Relaxed structures from a DFT study of Ge on La's site next to N on O's site in La2O3 (P-3m1); at a 4-fold site of O

They can include metastable forms, forms that only their symmetry keeps from distorting, and reference structures, such as a clean host or a free molecule. Many lattices were held, and may come from another functional. Learned potentials proposed many of the starting structures, and made any amorphous part.

A supercell with the defect (1 Ge, 27 La, 1 N and 41 O atoms, charge +2), relaxed in HSE06:
70
Lattice="9.8381 -3.408 0 1.9676 -10.224 -6.127 -1.9676 10.224 -6.127" pbc="T T T"
La 5.87 -1.201 -10.696
La 7.916 -4.52 -10.634
La 1.958 -1.221 -10.624
La -0.014 2.283 -10.615
O 1.97 1.087 -10.186
O 5.94 1.101 -10.153
O 3.923 -2.355 -10.075
O 9.832 -5.749 -10.017
O 5.984 -5.625 -9.954
O 7.855 -2.254 -9.972
O 9.94 -8.068 -8.345
O 3.854 -4.646 -8.339
O 5.815 -1.152 -8.297
O 3.91 2.291 -8.349
O 7.879 2.367 -8.338
O 1.962 -1.141 -8.207
O 0.016 2.315 -8.202
O 7.944 -4.504 -8.093
La 7.821 -9.078 -7.688
La 9.85 -5.827 -7.651
La 3.919 -2.372 -7.661
La 5.917 1.159 -7.7
La 3.948 4.592 -7.692
La 1.992 -5.829 -7.595
La 5.917 -5.729 -7.625
La 7.819 -2.161 -7.561
La -0.026 4.602 -7.6
La 1.967 1.192 -7.526
O 7.835 -6.946 -6.291
O 7.548 0.193 -6.285
O 10.045 -10.382 -6.209
O 5.901 -10.28 -6.186
O 3.829 -6.876 -6.166
O 1.969 -3.444 -6.092
O 5.874 -3.334 -6.099
O 5.862 3.429 -6.072
O 2.425 3.693 -6.13
O 7.796 6.762 -6.13
O 4.034 6.864 -6.135
O 0.121 0.121 -5.957
O -0.01 6.697 -6.045
O 3.88 0.116 -5.941
N 0.9 1.114 -5.169
La 7.85 -4.466 -4.651
La 1.968 -1.168 -4.652
La 5.828 -1.027 -4.663
La 7.859 2.193 -4.667
La 3.991 2.386 -4.709
La 5.927 -7.964 -4.561
La 9.866 -7.946 -4.606
La 3.917 -4.516 -4.593
La 1.993 5.559 -4.642
O -0.065 3.971 -4.191
O 5.937 -5.659 -4.072
O 9.785 -5.658 -4.059
O 8.047 -1.992 -4.142
Ge -0.188 2.188 -4.134
O 3.915 -2.246 -3.963
O 1.958 -5.669 -3.91
O 5.884 1.21 -3.921
O 0.169 2.056 -2.369
O 7.893 -4.431 -2.31
O 3.751 2.172 -2.273
O 3.926 -4.496 -2.197
O 5.926 -1.153 -2.218
O 1.946 -1.03 -2.247
La 9.806 -5.599 -1.58
La 3.943 -2.234 -1.552
La 7.838 -2.267 -1.414
La 2.012 1.072 -1.148

A supercell with the defect (1 Ge, 27 La, 1 N and 41 O atoms, charge +2), relaxed in PBEsol:
70
Lattice="9.8381 -3.408 0 1.9676 -10.224 -6.127 -1.9676 10.224 -6.127" pbc="T T T"
La 5.872 -1.204 -10.699
La 7.91 -4.518 -10.636
La 1.963 -1.223 -10.629
La -0.012 2.287 -10.621
O 1.974 1.089 -10.179
O 5.942 1.1 -10.154
O 3.928 -2.362 -10.074
O 9.832 -5.74 -10.014
O 5.977 -5.626 -9.953
O 7.857 -2.251 -9.973
O 3.917 2.29 -8.353
O 9.937 -8.053 -8.337
O 3.852 -4.648 -8.337
O 5.82 -1.154 -8.303
O 7.875 2.368 -8.34
O 1.97 -1.144 -8.219
O 0.019 2.315 -8.211
O 7.933 -4.504 -8.115
La 7.828 -9.076 -7.68
La 3.925 -2.376 -7.662
La 5.921 1.155 -7.7
La 3.943 4.592 -7.689
La 1.986 -5.84 -7.602
La 9.848 -5.81 -7.647
La 5.916 -5.726 -7.621
La 7.824 -2.162 -7.562
La -0.037 4.602 -7.6
La 1.973 1.189 -7.542
O 7.845 -6.925 -6.276
O 7.563 0.187 -6.298
O 10.056 -10.387 -6.222
O 5.9 -10.286 -6.183
O 3.813 -6.878 -6.167
O 1.969 -3.413 -6.063
O 5.863 -3.34 -6.103
O 2.433 3.679 -6.119
O 7.799 6.768 -6.141
O 4.039 6.859 -6.133
O 0.094 0.098 -5.983
O 5.862 3.415 -6.046
O -0.024 6.706 -6.044
O 3.889 0.11 -5.937
N 0.883 1.102 -5.218
La 1.973 -1.178 -4.658
La 5.825 -1.031 -4.659
La 7.857 2.208 -4.664
La 4.006 2.387 -4.708
La 5.93 -7.964 -4.563
La 9.866 -7.933 -4.606
La 3.912 -4.513 -4.592
La 7.846 -4.476 -4.649
La 1.99 5.554 -4.64
Ge -0.197 2.19 -4.152
O -0.068 3.996 -4.181
O 5.928 -5.661 -4.063
O 8.027 -2.014 -4.137
O 9.788 -5.652 -4.036
O 3.919 -2.247 -3.951
O 1.952 -5.664 -3.905
O 5.892 1.203 -3.914
O 0.173 2.054 -2.37
O 7.888 -4.441 -2.304
O 3.77 2.179 -2.255
O 3.922 -4.498 -2.192
O 5.924 -1.148 -2.214
O 1.952 -1.028 -2.25
La 9.815 -5.593 -1.577
La 3.944 -2.231 -1.546
La 7.842 -2.271 -1.416
La 2.013 1.073 -1.145

A supercell with the defect (1 Ge, 27 La, 1 N and 41 O atoms, charge +2), relaxed in RPBE:
70
Lattice="9.8381 -3.408 0 1.9676 -10.224 -6.127 -1.9676 10.224 -6.127" pbc="T T T"
La 5.877 -1.198 -10.708
La 7.907 -4.522 -10.646
La 1.959 -1.225 -10.642
La -0.014 2.279 -10.624
O 1.977 1.089 -10.193
O 3.926 -2.354 -10.082
O 5.946 1.098 -10.147
O 9.827 -5.744 -10.019
O 5.978 -5.639 -9.959
O 7.858 -2.257 -9.975
O 9.932 -8.062 -8.346
O 3.856 -4.641 -8.343
O 5.82 -1.153 -8.288
O 3.923 2.288 -8.348
O 7.887 2.362 -8.327
O 1.961 -1.144 -8.211
O 0.023 2.307 -8.208
O 7.938 -4.504 -8.081
La 7.825 -9.088 -7.676
La 5.922 1.158 -7.686
La 3.96 4.591 -7.68
La 1.99 -5.805 -7.585
La 9.849 -5.817 -7.638
La 5.91 -5.73 -7.612
La 3.921 -2.366 -7.649
La -0.022 4.583 -7.575
La 7.829 -2.16 -7.546
La 1.979 1.188 -7.547
O 7.828 -6.948 -6.274
O 7.595 0.175 -6.297
O 10.014 -10.36 -6.206
O 5.921 -10.281 -6.181
O 3.848 -6.847 -6.159
O 1.972 -3.465 -6.106
O 5.863 -3.348 -6.093
O 5.873 3.437 -6.08
O 2.4 3.674 -6.133
O -0.022 6.759 -6.067
O 4.028 6.842 -6.123
O 7.79 6.775 -6.13
O 0.119 0.11 -5.977
O 3.888 0.092 -5.957
N 0.93 1.122 -5.19
La 7.853 -4.475 -4.662
La 1.972 -1.169 -4.652
La 5.823 -1.042 -4.666
La 7.85 2.209 -4.673
La 3.96 2.367 -4.705
La 5.94 -7.962 -4.573
La 9.869 -7.956 -4.613
La 3.922 -4.529 -4.596
La 2 5.567 -4.65
O 8.038 -2 -4.153
Ge -0.183 2.212 -4.157
O -0.055 4.021 -4.208
O 5.944 -5.661 -4.063
O 9.791 -5.665 -4.063
O 3.913 -2.253 -3.96
O 1.96 -5.679 -3.907
O 5.877 1.206 -3.935
O 0.179 2.075 -2.364
O 7.898 -4.428 -2.307
O 1.948 -1.013 -2.251
O 3.74 2.161 -2.279
O 3.926 -4.502 -2.18
O 5.928 -1.16 -2.216
La 9.816 -5.608 -1.563
La 3.934 -2.242 -1.534
La 7.849 -2.265 -1.417
La 2.009 1.076 -1.143

A supercell with the defect (1 Ge, 27 La, 1 N and 41 O atoms, charge +2), relaxed in r2SCAN:
70
Lattice="9.8381 -3.408 0 1.9676 -10.224 -6.127 -1.9676 10.224 -6.127" pbc="T T T"
La 5.876 -1.196 -10.708
La 7.906 -4.523 -10.644
La 1.96 -1.223 -10.64
La -0.016 2.278 -10.625
O 1.976 1.092 -10.198
O 3.926 -2.355 -10.078
O 5.942 1.1 -10.144
O 9.828 -5.745 -10.019
O 7.856 -2.258 -9.976
O 3.919 2.292 -8.353
O 9.933 -8.061 -8.35
O 3.855 -4.64 -8.345
O 5.822 -1.153 -8.292
O 7.885 2.359 -8.327
O 1.96 -1.14 -8.212
O 0.02 2.305 -8.213
O 7.936 -4.506 -8.089
La 7.829 -9.089 -7.676
La 5.916 1.158 -7.688
La 3.959 4.593 -7.685
La 1.991 -5.807 -7.591
La 9.85 -5.814 -7.639
La 5.908 -5.725 -7.612
La 3.922 -2.361 -7.65
La -0.02 4.581 -7.577
La 7.829 -2.161 -7.546
La 1.977 1.195 -7.542
O 7.839 -6.938 -6.266
O 7.583 0.173 -6.291
O 10.008 -10.356 -6.207
O 5.922 -10.283 -6.178
O 3.844 -6.846 -6.161
O 1.971 -3.461 -6.106
O 5.869 -3.345 -6.096
O 5.872 3.434 -6.078
O 2.399 3.67 -6.145
O -0.018 6.752 -6.064
O 4.023 6.839 -6.128
O 7.791 6.781 -6.13
O 0.114 0.113 -5.969
O 3.891 0.094 -5.966
N 0.913 1.127 -5.183
La 7.859 -4.475 -4.665
La 1.972 -1.171 -4.654
La 5.831 -1.042 -4.667
La 7.851 2.204 -4.673
La 3.962 2.368 -4.702
La 1.996 5.567 -4.651
La 5.939 -7.96 -4.575
La 9.867 -7.956 -4.612
La 3.92 -4.529 -4.598
O -0.059 3.995 -4.205
O 5.945 -5.658 -4.065
O 9.797 -5.663 -4.057
O 8.05 -1.995 -4.145
Ge -0.186 2.204 -4.147
O 3.914 -2.251 -3.962
O 1.959 -5.679 -3.905
O 5.876 1.205 -3.93
O 4.005 4.583 -3.833
O 0.177 2.071 -2.374
O 7.902 -4.428 -2.311
O 3.747 2.167 -2.267
O 3.925 -4.502 -2.186
O 5.93 -1.16 -2.219
O 1.95 -1.015 -2.248
La 9.817 -5.612 -1.566
La 3.936 -2.243 -1.537
La 7.85 -2.268 -1.422
La 2.007 1.075 -1.138
